Relaxed structures from a DFT study of Al substituting for Si at the Σ5 (310)[001] symmetric tilt grain boundary in fluorite CoSi2

They can include metastable forms and reference structures, such as a clean host or a free molecule. Learned potentials proposed many of the starting structures, and made any amorphous part.

A slab (58 Co and 116 Si atoms, net moment 0.9 μB), relaxed in r2SCAN with the first 30 atoms held:
174
Lattice="10.6311 0 0 0 8.4046 0 0 0 37.41" pbc="T T F"
Co 8.067 4.074 16.045
Si 1.344 8.139 16.164
Si 9.346 8.125 16.172
Si 1.404 2.187 16.713
Si 9.239 2.201 16.705
Co 5.44 6.574 16.734
Si 6.723 2.365 16.77
Si 3.931 2.54 16.78
Co 0.066 6.302 16.896
Co 10.599 3.744 17.556
Si 6.369 4.648 17.812
Co 4.032 4.795 17.834
Si 8.862 5.316 17.937
Co 2.718 0.79 18.036
Si 1.79 5.16 17.973
Si 3.649 7.077 18.015
Si 7.239 7.159 17.986
Co 8.003 0.861 18.071
Si 0.05 6.97 18.975
Si 9.291 2.719 19.149
Si 6.713 2.516 19.182
Si 1.285 2.681 19.154
Si 3.923 2.696 19.159
Co 5.461 6.512 19.225
Co 7.825 4.416 19.842
Si 6.624 0.042 19.986
Si 4.031 0.055 19.976
Si 9.226 0.244 19.969
Si 1.411 0.268 19.961
Co 2.617 4.339 19.97
Si 10.627 1.488 6.51
Si 1.315 5.672 6.817
Si 9.318 5.656 6.822
Co 5.323 1.83 6.931
Si 5.317 4.266 7.094
Si 1.394 8.185 7.53
Si 9.221 8.19 7.542
Co 2.929 4.184 7.561
Co 7.704 4.17 7.565
Si 4.063 8.37 7.595
Si 6.597 8.368 7.592
Co 5.315 6.483 8.223
Si 1.393 2.469 8.334
Si 9.237 2.463 8.346
Co 10.623 6.567 8.44
Si 3.948 2.392 8.541
Si 6.685 2.383 8.551
Co 2.654 0.697 9.233
Si 1.396 4.924 9.23
Si 9.232 4.92 9.234
Co 7.979 0.7 9.265
Si 3.99 4.94 9.363
Si 6.64 4.939 9.363
Co 0.003 3.261 10
Si 4.018 7.418 10.029
Si 6.611 7.416 10.024
Si 1.317 7.448 10.099
Si 9.321 7.449 10.114
Co 5.312 3.25 10.167
Si 1.312 1.568 10.893
Si 9.327 1.573 10.909
Si 3.977 1.531 10.95
Si 6.65 1.541 10.965
Co 2.672 5.788 10.957
Co 7.958 5.786 10.957
Si 1.324 4.07 11.736
Si 9.302 4.066 11.728
Co 5.315 8.251 11.748
Si 3.97 4.092 11.83
Si 6.649 4.098 11.826
Co 0.015 8.295 11.793
Co 2.648 2.38 12.597
Co 7.975 2.401 12.613
Si 1.339 6.605 12.636
Si 9.305 6.612 12.622
Si 3.983 6.598 12.68
Si 6.654 6.608 12.667
Si 9.296 0.721 13.423
Co 10.613 4.894 13.405
Si 1.357 0.692 13.451
Si 4.009 0.722 13.469
Si 6.629 0.723 13.46
Co 5.307 4.905 13.522
Si 1.273 3.176 14.247
Si 9.327 3.196 14.278
Si 3.916 3.252 14.296
Si 6.69 3.256 14.309
Co 2.671 7.463 14.375
Co 8.017 7.488 14.35
Si 1.318 5.761 15.049
Si 6.727 5.725 15.09
Si 9.321 5.745 15.105
Co 10.624 1.396 15.158
Co 5.31 1.633 15.213
Si 3.952 5.673 15.245
Si 6.649 8.33 15.946
Co 2.455 4.047 15.961
Si 4.023 8.332 15.982
Co 5.304 1.787 20.725
Co 10.595 1.866 20.807
Si 1.343 6.004 20.832
Si 9.252 6.01 20.798
Si 3.96 5.981 20.881
Si 6.673 6.018 21.014
Si 9.229 3.545 21.624
Co 2.646 7.728 21.644
Si 1.321 3.53 21.664
Si 3.978 3.489 21.665
Si 6.601 3.497 21.659
Co 7.99 7.737 21.681
Si 1.31 1.005 22.491
Si 3.985 0.997 22.503
Si 6.614 0.993 22.511
Si 9.291 1.024 22.508
Co 10.588 5.202 22.469
Co 5.29 5.163 22.565
Co 2.651 2.676 23.328
Co 7.938 2.69 23.323
Si 1.319 6.87 23.339
Si 3.961 6.873 23.354
Si 6.624 6.886 23.379
Si 9.28 6.877 23.367
Co 5.294 0.154 24.202
Co 10.617 0.159 24.159
Si 3.959 4.335 24.221
Si 6.621 4.341 24.232
Si 1.303 4.363 24.171
Si 9.282 4.356 24.18
Si 1.31 1.843 24.989
Si 9.273 1.843 25.01
Si 3.982 1.856 25.027
Si 6.615 1.854 25.036
Co 7.934 6.031 25.048
Co 2.648 6.024 25.055
Si 1.357 7.762 25.808
Si 9.239 7.757 25.817
Co 5.295 3.547 25.937
Co 10.622 3.508 25.88
Si 3.973 7.72 25.892
Si 6.587 7.698 25.916
Co 2.644 1.032 26.689
Co 7.926 0.999 26.708
Si 1.308 5.205 26.723
Si 9.295 5.204 26.677
Si 3.903 5.182 26.776
Si 6.671 5.193 26.771
Co 10.626 6.971 27.404
Si 9.303 2.638 27.535
Si 1.286 2.66 27.563
Si 3.955 2.694 27.564
Si 6.65 2.715 27.612
Co 5.243 6.834 27.667
Si 1.265 0.21 28.345
Si 6.637 0.119 28.397
Si 3.932 0.202 28.386
Si 9.239 0.172 28.42
Co 8.12 4.362 28.448
Co 2.525 4.35 28.564
Si 9.394 6.151 29.031
Si 1.229 6.142 29.167
Co 5.305 1.801 29.271
Co 10.578 1.845 29.3
Si 6.543 5.894 29.252
Si 3.79 6.162 29.255
Si 4.2 3.628 29.944
Co 2.515 7.828 30.049
Si 1.772 2.872 30.149
Si 8.759 2.902 30.141
Co 10.58 4.326 30.052
Co 7.922 7.539 30.077
Co 6.561 3.639 30.223
Si 6.991 1.158 30.643
Si 3.636 1.241 30.692
Si 8.255 5.231 30.916

A slab (58 Co and 116 Si atoms, net moment 0.9 μB), relaxed in r2SCAN with the first 30 atoms held:
174
Lattice="10.6311 0 0 0 8.4046 0 0 0 37.41" pbc="T T F"
Co 8.067 4.074 16.045
Si 1.344 8.139 16.164
Si 9.346 8.125 16.172
Si 1.404 2.187 16.713
Si 9.239 2.201 16.705
Co 5.44 6.574 16.734
Si 6.723 2.365 16.77
Si 3.931 2.54 16.78
Co 0.066 6.302 16.896
Co 10.599 3.744 17.556
Si 6.369 4.648 17.812
Co 4.032 4.795 17.834
Si 8.862 5.316 17.937
Co 2.718 0.79 18.036
Si 1.79 5.16 17.973
Si 3.649 7.077 18.015
Si 7.239 7.159 17.986
Co 8.003 0.861 18.071
Si 0.05 6.97 18.975
Si 9.291 2.719 19.149
Si 6.713 2.516 19.182
Si 1.285 2.681 19.154
Si 3.923 2.696 19.159
Co 5.461 6.512 19.225
Co 7.825 4.416 19.842
Si 6.624 0.042 19.986
Si 4.031 0.055 19.976
Si 9.226 0.244 19.969
Si 1.411 0.268 19.961
Co 2.617 4.339 19.97
Si 2.616 1.642 6.597
Si 9.423 5.806 6.814
Co 4.967 1.539 6.859
Si 3.889 5.644 6.874
Si 1.249 5.729 6.877
Co 2.622 3.938 7.491
Si 1.258 8.178 7.451
Co 7.996 4.174 7.591
Si 3.954 8.13 7.581
Si 9.386 8.143 7.612
Si 6.453 0.008 7.675
Si 6.584 2.475 8.306
Co 5.327 6.551 8.321
Si 9.243 2.498 8.404
Si 1.2 2.452 8.477
Si 4.026 2.48 8.588
Co 0.071 6.583 8.678
Co 2.604 0.744 9.107
Co 7.978 0.744 9.123
Si 1.403 4.876 9.277
Si 3.994 4.891 9.259
Si 6.644 4.92 9.255
Si 9.254 4.958 9.276
Co 10.594 3.276 10.112
Si 4.008 7.45 10.056
Si 6.641 7.448 10.052
Si 9.241 7.491 10.124
Co 5.333 3.258 10.17
Si 1.431 7.485 10.166
Si 3.97 1.535 10.919
Si 1.326 1.566 10.916
Si 6.667 1.563 10.895
Si 9.281 1.564 10.906
Co 2.722 5.767 10.942
Co 7.932 5.8 10.956
Co 5.318 8.28 11.744
Si 1.356 4.082 11.773
Si 4.003 4.079 11.836
Si 6.641 4.108 11.814
Si 9.254 4.09 11.772
Co 0.015 8.288 11.768
Co 2.657 2.366 12.596
Co 7.968 2.391 12.61
Si 1.355 6.595 12.631
Si 9.299 6.616 12.626
Si 4.003 6.605 12.678
Si 6.644 6.618 12.673
Si 9.299 0.717 13.419
Co 10.615 4.898 13.412
Si 1.355 0.684 13.454
Si 4.015 0.725 13.476
Si 6.623 0.731 13.457
Co 5.311 4.916 13.54
Si 1.277 3.172 14.246
Si 9.321 3.196 14.278
Si 3.921 3.251 14.293
Si 6.689 3.255 14.306
Co 8.018 7.492 14.349
Co 2.673 7.459 14.364
Co 10.622 1.395 15.15
Si 6.738 5.729 15.096
Si 9.323 5.746 15.106
Si 1.322 5.761 15.054
Co 5.31 1.635 15.221
Si 3.943 5.673 15.255
Si 6.649 8.332 15.945
Co 2.455 4.045 15.961
Si 4.023 8.332 15.979
Co 5.304 1.787 20.725
Co 10.595 1.866 20.807
Si 1.343 6.004 20.832
Si 9.252 6.011 20.797
Si 3.96 5.981 20.881
Si 6.673 6.018 21.014
Si 9.229 3.546 21.624
Co 2.646 7.728 21.644
Si 1.321 3.53 21.664
Si 3.979 3.489 21.664
Si 6.601 3.497 21.658
Co 7.99 7.737 21.681
Si 1.31 1.005 22.491
Si 3.985 0.997 22.504
Si 6.614 0.993 22.511
Si 9.291 1.024 22.508
Co 10.588 5.203 22.468
Co 5.29 5.163 22.565
Co 2.651 2.677 23.328
Co 7.938 2.69 23.323
Si 1.319 6.87 23.339
Si 3.961 6.874 23.354
Si 6.624 6.886 23.379
Si 9.28 6.878 23.367
Co 5.294 0.155 24.202
Co 10.617 0.16 24.159
Si 3.96 4.335 24.221
Si 6.621 4.341 24.232
Si 1.303 4.363 24.171
Si 9.282 4.357 24.179
Si 1.31 1.843 24.99
Si 9.273 1.843 25.01
Si 3.982 1.857 25.027
Si 6.615 1.854 25.036
Co 7.934 6.031 25.048
Co 2.648 6.024 25.055
Si 1.357 7.763 25.808
Si 9.239 7.757 25.817
Co 5.295 3.548 25.937
Co 10.622 3.508 25.879
Si 3.974 7.72 25.892
Si 6.587 7.699 25.916
Co 2.644 1.033 26.69
Co 7.926 0.999 26.708
Si 1.308 5.205 26.722
Si 9.295 5.205 26.677
Si 3.903 5.183 26.776
Si 6.671 5.194 26.771
Co 10.626 6.972 27.404
Si 9.303 2.639 27.535
Si 1.286 2.66 27.563
Si 3.955 2.695 27.564
Si 6.65 2.716 27.613
Co 5.243 6.834 27.666
Si 1.266 0.211 28.345
Si 6.637 0.119 28.397
Si 3.933 0.201 28.386
Si 9.239 0.172 28.419
Co 8.121 4.363 28.449
Co 2.523 4.35 28.566
Si 9.394 6.152 29.03
Si 1.23 6.143 29.167
Co 5.304 1.801 29.271
Co 10.579 1.844 29.3
Si 6.54 5.894 29.253
Si 3.792 6.16 29.255
Si 4.199 3.628 29.945
Co 10.581 4.326 30.047
Co 2.518 7.826 30.049
Si 8.759 2.902 30.141
Co 7.922 7.539 30.075
Si 1.772 2.871 30.151
Co 6.561 3.638 30.224
Si 6.991 1.157 30.643
Si 3.637 1.24 30.692
Si 8.254 5.232 30.915
